Relaxed structures from a DFT study of CH3NH2 adsorbed on Si-terminated TaSi2(10-12)

They can include metastable forms and reference structures, such as a clean host or a free molecule. Learned potentials proposed many of the starting structures, and made any amorphous part.

A slab (CH5NSi60Ta27), relaxed in rev-vdW-DF2 with the first 45 atoms held:
94
Lattice="14.3049 0 0 -4.6427 10.6756 0 0 0 25" pbc="T T F"
Si 10.787 1.638 6
Si 6.519 2.264 6.038
Si -0.298 5.197 6
Si 9.74 5.822 6.038
Si 2.923 8.755 6
Si -1.344 9.381 6.038
Si 13.721 0.529 6.488
Si 2.636 4.087 6.488
Si 5.857 7.646 6.488
Ta 8.317 0.564 6.88
Si 4.068 1.101 6.86
Ta 11.538 4.123 6.88
Si 7.289 4.66 6.86
Ta 0.454 7.681 6.88
Si 10.509 8.218 6.86
Ta 0.257 3.004 7.31
Ta 3.478 6.563 7.31
Ta 6.698 10.121 7.31
Ta 1.67 0.107 7.74
Ta 4.891 3.665 7.74
Ta 8.112 7.224 7.74
Si 9.069 3.049 7.759
Si -2.015 6.607 7.759
Si 1.205 10.166 7.759
Si 12.182 1.921 8.132
Si 1.098 5.48 8.132
Si 4.319 9.038 8.132
Si 6.761 2.045 8.581
Si 2.493 2.671 8.62
Si 9.981 5.604 8.581
Si 5.714 6.229 8.62
Si -1.103 9.162 8.581
Si 8.935 9.788 8.62
Si 9.695 0.936 9.069
Si -1.389 4.494 9.069
Si 1.831 8.053 9.069
Si 0.042 1.508 9.442
Si 3.263 5.067 9.442
Si 6.483 8.625 9.442
Ta 4.291 0.971 9.461
Ta 7.512 4.53 9.461
Ta 10.733 8.088 9.461
Ta 10.536 3.411 9.891
Ta -0.548 6.97 9.891
Ta 2.672 10.528 9.891
Ta 11.95 0.515 10.302
Si 5.045 3.456 10.305
Ta 0.864 4.077 10.302
Si 8.264 7.002 10.305
Ta 4.081 7.637 10.308
Si -2.816 10.558 10.31
Si 8.183 2.33 10.689
Si 11.4 5.883 10.692
Si 0.316 9.435 10.739
Si 2.708 2.466 11.244
Si 12.781 3.082 11.172
Si 1.683 6.662 11.198
Si 4.915 10.2 11.17
Si 5.928 6.027 11.255
Si 9.148 9.583 11.256
Si 5.665 1.388 11.669
Si 8.87 4.923 11.712
Si -2.177 8.474 11.722
Ta 0.295 1.41 12.021
Ta 3.516 4.97 12.012
Ta 6.735 8.534 12.023
Si 10.41 1.923 12.206
Si -0.668 5.487 12.216
Si 2.536 9.049 12.247
Ta 3.323 0.254 12.385
Ta 6.547 3.801 12.379
Ta 9.765 7.352 12.365
Ta 7.92 0.929 12.832
Ta 11.133 4.463 12.833
Si 12.224 0.262 12.945
Si 1.143 3.778 12.943
Si 4.363 7.383 12.946
Ta 0.073 8.038 12.989
Si 4.155 2.679 13.228
Si 7.373 6.231 13.239
Si -3.685 9.783 13.231
Si 12.755 2.634 13.573
Si 8.865 3.315 13.614
Si 1.694 6.107 13.569
Si -2.282 6.834 13.579
Si 4.905 9.774 13.571
Si 0.995 10.56 13.573
N 0.03 8.231 15.366
H -0.655 8.974 15.548
H -0.419 7.363 15.677
H 1.723 9.404 15.876
H 1.957 7.644 15.99
C 1.249 8.461 16.182
H 1.012 8.504 17.256

A slab (CH5NSi60Ta27), relaxed in rev-vdW-DF2 with the first 45 atoms held:
94
Lattice="14.3049 0 0 -4.6427 10.6756 0 0 0 25" pbc="T T F"
Si 10.787 1.638 6
Si 6.519 2.264 6.038
Si -0.298 5.197 6
Si 9.74 5.822 6.038
Si 2.923 8.755 6
Si -1.344 9.381 6.038
Si 13.721 0.529 6.488
Si 2.636 4.087 6.488
Si 5.857 7.646 6.488
Ta 8.317 0.564 6.88
Si 4.068 1.101 6.86
Ta 11.538 4.123 6.88
Si 7.289 4.66 6.86
Ta 0.454 7.681 6.88
Si 10.509 8.218 6.86
Ta 0.257 3.004 7.31
Ta 3.478 6.563 7.31
Ta 6.698 10.121 7.31
Ta 1.67 0.107 7.74
Ta 4.891 3.665 7.74
Ta 8.112 7.224 7.74
Si 9.069 3.049 7.759
Si -2.015 6.607 7.759
Si 1.205 10.166 7.759
Si 12.182 1.921 8.132
Si 1.098 5.48 8.132
Si 4.319 9.038 8.132
Si 6.761 2.045 8.581
Si 2.493 2.671 8.62
Si 9.981 5.604 8.581
Si 5.714 6.229 8.62
Si -1.103 9.162 8.581
Si 8.935 9.788 8.62
Si 9.695 0.936 9.069
Si -1.389 4.494 9.069
Si 1.831 8.053 9.069
Si 0.042 1.508 9.442
Si 3.263 5.067 9.442
Si 6.483 8.625 9.442
Ta 4.291 0.971 9.461
Ta 7.512 4.53 9.461
Ta 10.733 8.088 9.461
Ta 10.536 3.411 9.891
Ta -0.548 6.97 9.891
Ta 2.672 10.528 9.891
Ta 11.95 0.52 10.306
Si 5.049 3.446 10.311
Ta 0.864 4.073 10.296
Si 8.258 6.996 10.301
Ta 4.083 7.633 10.3
Si -2.802 10.572 10.315
Si 8.177 2.326 10.695
Si 11.406 5.874 10.685
Si 0.321 9.438 10.694
Si 12.77 3.089 11.163
Si 1.69 6.643 11.175
Si 4.916 10.201 11.175
Si 2.711 2.463 11.256
Si 5.919 6.022 11.274
Si 9.106 9.577 11.273
Si 5.654 1.369 11.713
Si 8.866 4.909 11.707
Si -2.181 8.446 11.688
Ta 0.286 1.439 12.002
Ta 3.505 4.966 12.026
Ta 6.734 8.527 12.033
Si 10.395 1.931 12.219
Si -0.688 5.498 12.222
Si 2.54 9.046 12.207
Ta 9.773 7.331 12.338
Ta 3.341 0.228 12.379
Ta 6.543 3.79 12.388
Ta 7.915 0.917 12.84
Ta 11.128 4.482 12.834
Ta 0.047 8.042 12.85
Si 12.201 0.296 12.941
Si 1.124 3.835 12.936
Si 4.338 7.379 12.94
Si 4.146 2.663 13.249
Si 7.411 6.229 13.238
Si -3.654 9.86 13.182
Si 12.8 2.7 13.567
Si 8.863 3.32 13.626
Si 1.681 6.212 13.576
Si -2.25 6.887 13.621
Si 4.883 9.747 13.577
Si 1.01 10.438 13.616
N -4.064 9.724 15.128
H 9.234 9.509 15.195
H -3.563 8.879 15.442
H 0.365 1.096 15.599
H 2.007 0.44 15.819
C 0.939 0.232 15.958
H 0.719 0.043 17.017

A slab (CH5NSi60Ta27), relaxed in rev-vdW-DF2 with the first 45 atoms held:
94
Lattice="14.3049 0 0 -4.6427 10.6756 0 0 0 25" pbc="T T F"
Si 10.787 1.638 6
Si 6.519 2.264 6.038
Si -0.298 5.197 6
Si 9.74 5.822 6.038
Si 2.923 8.755 6
Si -1.344 9.381 6.038
Si 13.721 0.529 6.488
Si 2.636 4.087 6.488
Si 5.857 7.646 6.488
Ta 8.317 0.564 6.88
Si 4.068 1.101 6.86
Ta 11.538 4.123 6.88
Si 7.289 4.66 6.86
Ta 0.454 7.681 6.88
Si 10.509 8.218 6.86
Ta 0.257 3.004 7.31
Ta 3.478 6.563 7.31
Ta 6.698 10.121 7.31
Ta 1.67 0.107 7.74
Ta 4.891 3.665 7.74
Ta 8.112 7.224 7.74
Si 9.069 3.049 7.759
Si -2.015 6.607 7.759
Si 1.205 10.166 7.759
Si 12.182 1.921 8.132
Si 1.098 5.48 8.132
Si 4.319 9.038 8.132
Si 6.761 2.045 8.581
Si 2.493 2.671 8.62
Si 9.981 5.604 8.581
Si 5.714 6.229 8.62
Si -1.103 9.162 8.581
Si 8.935 9.788 8.62
Si 9.695 0.936 9.069
Si -1.389 4.494 9.069
Si 1.831 8.053 9.069
Si 0.042 1.508 9.442
Si 3.263 5.067 9.442
Si 6.483 8.625 9.442
Ta 4.291 0.971 9.461
Ta 7.512 4.53 9.461
Ta 10.733 8.088 9.461
Ta 10.536 3.411 9.891
Ta -0.548 6.97 9.891
Ta 2.672 10.528 9.891
Ta 11.944 0.52 10.308
Si 5.047 3.441 10.309
Ta 0.865 4.074 10.302
Si 8.267 7.014 10.305
Ta 4.085 7.636 10.302
Si -2.82 10.56 10.306
Si 8.18 2.317 10.736
Si 11.403 5.888 10.691
Si 0.317 9.442 10.692
Si 12.778 3.083 11.169
Si 5.927 6.025 11.245
Si 1.697 6.642 11.173
Si 4.902 10.22 11.199
Si 2.705 2.465 11.251
Si 9.148 9.585 11.254
Si 5.678 1.36 11.729
Si 8.886 4.946 11.675
Si -2.216 8.481 11.712
Ta 0.293 1.416 12.022
Ta 3.515 4.971 12.022
Ta 6.737 8.529 12.011
Si 10.4 1.933 12.236
Si -0.676 5.481 12.204
Si 2.554 9.044 12.215
Ta 3.323 0.235 12.366
Ta 6.546 3.812 12.38
Ta 9.767 7.359 12.38
Ta 11.143 4.486 12.836
Ta 0.047 8.022 12.832
Si 12.224 0.266 12.946
Si 1.139 3.818 12.944
Si 4.364 7.351 12.943
Ta 7.925 0.927 12.988
Si 4.159 2.672 13.227
Si 7.374 6.236 13.229
Si -3.712 9.789 13.24
Si 12.771 2.655 13.57
Si 8.866 3.428 13.576
Si 1.662 6.187 13.572
Si -2.219 6.873 13.615
Si 4.942 9.691 13.575
Si 0.946 10.384 13.579
N 7.944 1.112 15.371
H 8.886 1.424 15.636
H 7.886 0.134 15.675
H 7 2.959 15.796
H 5.935 1.538 15.862
C 6.936 1.911 16.114
H 7.096 1.843 17.201

A slab (CH5NSi60Ta27), relaxed in rev-vdW-DF2 with the first 45 atoms held:
94
Lattice="14.3049 0 0 -4.6427 10.6756 0 0 0 25" pbc="T T F"
Si 10.787 1.638 6
Si 6.519 2.264 6.038
Si -0.298 5.197 6
Si 9.74 5.822 6.038
Si 2.923 8.755 6
Si -1.344 9.381 6.038
Si 13.721 0.529 6.488
Si 2.636 4.087 6.488
Si 5.857 7.646 6.488
Ta 8.317 0.564 6.88
Si 4.068 1.101 6.86
Ta 11.538 4.123 6.88
Si 7.289 4.66 6.86
Ta 0.454 7.681 6.88
Si 10.509 8.218 6.86
Ta 0.257 3.004 7.31
Ta 3.478 6.563 7.31
Ta 6.698 10.121 7.31
Ta 1.67 0.107 7.74
Ta 4.891 3.665 7.74
Ta 8.112 7.224 7.74
Si 9.069 3.049 7.759
Si -2.015 6.607 7.759
Si 1.205 10.166 7.759
Si 12.182 1.921 8.132
Si 1.098 5.48 8.132
Si 4.319 9.038 8.132
Si 6.761 2.045 8.581
Si 2.493 2.671 8.62
Si 9.981 5.604 8.581
Si 5.714 6.229 8.62
Si -1.103 9.162 8.581
Si 8.935 9.788 8.62
Si 9.695 0.936 9.069
Si -1.389 4.494 9.069
Si 1.831 8.053 9.069
Si 0.042 1.508 9.442
Si 3.263 5.067 9.442
Si 6.483 8.625 9.442
Ta 4.291 0.971 9.461
Ta 7.512 4.53 9.461
Ta 10.733 8.088 9.461
Ta 10.536 3.411 9.891
Ta -0.548 6.97 9.891
Ta 2.672 10.528 9.891
Ta 11.952 0.509 10.305
Si 5.042 3.433 10.309
Ta 0.865 4.069 10.299
Si 8.295 7.006 10.347
Ta 4.08 7.634 10.297
Si -2.824 10.55 10.313
Si 8.179 2.326 10.695
Si 11.382 5.893 10.714
Si 0.311 9.443 10.691
Si 12.773 3.081 11.173
Si 5.9 5.988 11.18
Si 1.698 6.639 11.163
Si 4.908 10.209 11.176
Si 2.701 2.453 11.254
Si 9.142 9.55 11.282
Si 5.65 1.352 11.708
Si -2.24 8.455 11.742
Si 8.857 4.933 11.753
Ta 0.288 1.412 12.017
Ta 3.504 4.961 12.019
Ta 6.697 8.518 12.013
Si 10.394 1.922 12.203
Si -0.662 5.46 12.178
Si 2.54 9.037 12.202
Ta 3.328 0.225 12.384
Ta 6.537 3.774 12.381
Ta 9.727 7.354 12.561
Ta 7.908 0.915 12.839
Ta 11.139 4.457 12.839
Ta 0.057 8.025 12.824
Si 12.188 0.241 12.945
Si 1.134 3.816 12.943
Si 4.357 7.364 12.934
Si 4.158 2.662 13.235
Si 7.181 6.216 13.19
Si -3.661 9.848 13.233
Si 12.746 2.603 13.571
Si 8.873 3.298 13.623
Si 1.69 6.202 13.561
Si -2.124 6.807 13.597
Si 4.854 9.731 13.578
Si 1.006 10.427 13.614
N 9.376 7.239 14.964
H 9.055 6.284 15.173
H 10.331 7.286 15.339
H 7.507 8.171 15.325
H 8.927 9.226 15.508
C 8.537 8.216 15.7
H 8.546 8.013 16.782

A slab (CH5NSi60Ta27), relaxed in rev-vdW-DF2 with the first 45 atoms held:
94
Lattice="14.3049 0 0 -4.6427 10.6756 0 0 0 25" pbc="T T F"
Si 10.787 1.638 6
Si 6.519 2.264 6.038
Si -0.298 5.197 6
Si 9.74 5.822 6.038
Si 2.923 8.755 6
Si -1.344 9.381 6.038
Si 13.721 0.529 6.488
Si 2.636 4.087 6.488
Si 5.857 7.646 6.488
Ta 8.317 0.564 6.88
Si 4.068 1.101 6.86
Ta 11.538 4.123 6.88
Si 7.289 4.66 6.86
Ta 0.454 7.681 6.88
Si 10.509 8.218 6.86
Ta 0.257 3.004 7.31
Ta 3.478 6.563 7.31
Ta 6.698 10.121 7.31
Ta 1.67 0.107 7.74
Ta 4.891 3.665 7.74
Ta 8.112 7.224 7.74
Si 9.069 3.049 7.759
Si -2.015 6.607 7.759
Si 1.205 10.166 7.759
Si 12.182 1.921 8.132
Si 1.098 5.48 8.132
Si 4.319 9.038 8.132
Si 6.761 2.045 8.581
Si 2.493 2.671 8.62
Si 9.981 5.604 8.581
Si 5.714 6.229 8.62
Si -1.103 9.162 8.581
Si 8.935 9.788 8.62
Si 9.695 0.936 9.069
Si -1.389 4.494 9.069
Si 1.831 8.053 9.069
Si 0.042 1.508 9.442
Si 3.263 5.067 9.442
Si 6.483 8.625 9.442
Ta 4.291 0.971 9.461
Ta 7.512 4.53 9.461
Ta 10.733 8.088 9.461
Ta 10.536 3.411 9.891
Ta -0.548 6.97 9.891
Ta 2.672 10.528 9.891
Ta 11.948 0.515 10.297
Si 5.037 3.436 10.303
Ta 0.863 4.074 10.3
Si 8.282 7.013 10.311
Ta 4.083 7.638 10.304
Si -2.814 10.564 10.311
Si 8.184 2.319 10.688
Si 11.406 5.878 10.693
Si 0.314 9.443 10.696
Si 12.774 3.083 11.175
Si 5.88 6.013 11.25
Si 1.694 6.642 11.175
Si 4.908 10.204 11.166
Si 2.698 2.462 11.274
Si 9.15 9.582 11.253
Si 5.645 1.353 11.711
Si 8.895 4.895 11.7
Si -2.208 8.487 11.711
Ta 0.283 1.408 12.026
Ta 3.509 4.967 12.028
Ta 6.728 8.547 12.007
Si 10.396 1.938 12.219
Si -0.682 5.487 12.209
Si 2.532 9.049 12.217
Ta 6.548 3.78 12.349
Ta 3.323 0.231 12.387
Ta 9.782 7.348 12.366
Ta 7.908 0.921 12.834
Ta 11.131 4.482 12.849
Ta 0.051 8.035 12.842
Si 12.209 0.272 12.936
Si 1.115 3.825 12.94
Si 4.34 7.404 12.938
Si 4.186 2.669 13.238
Si 7.419 6.291 13.189
Si -3.718 9.779 13.245
Si 12.763 2.651 13.576
Si 8.838 3.318 13.622
Si 1.673 6.197 13.578
Si -2.215 6.879 13.614
Si 4.929 9.803 13.569
Si 1 10.436 13.626
N 7.435 6.237 15.192
H 8.199 5.568 15.392
H 5.877 4.855 15.529
H 7.757 7.164 15.503
H 5.406 6.568 15.684
C 6.192 5.836 15.907
H 6.367 5.787 16.99
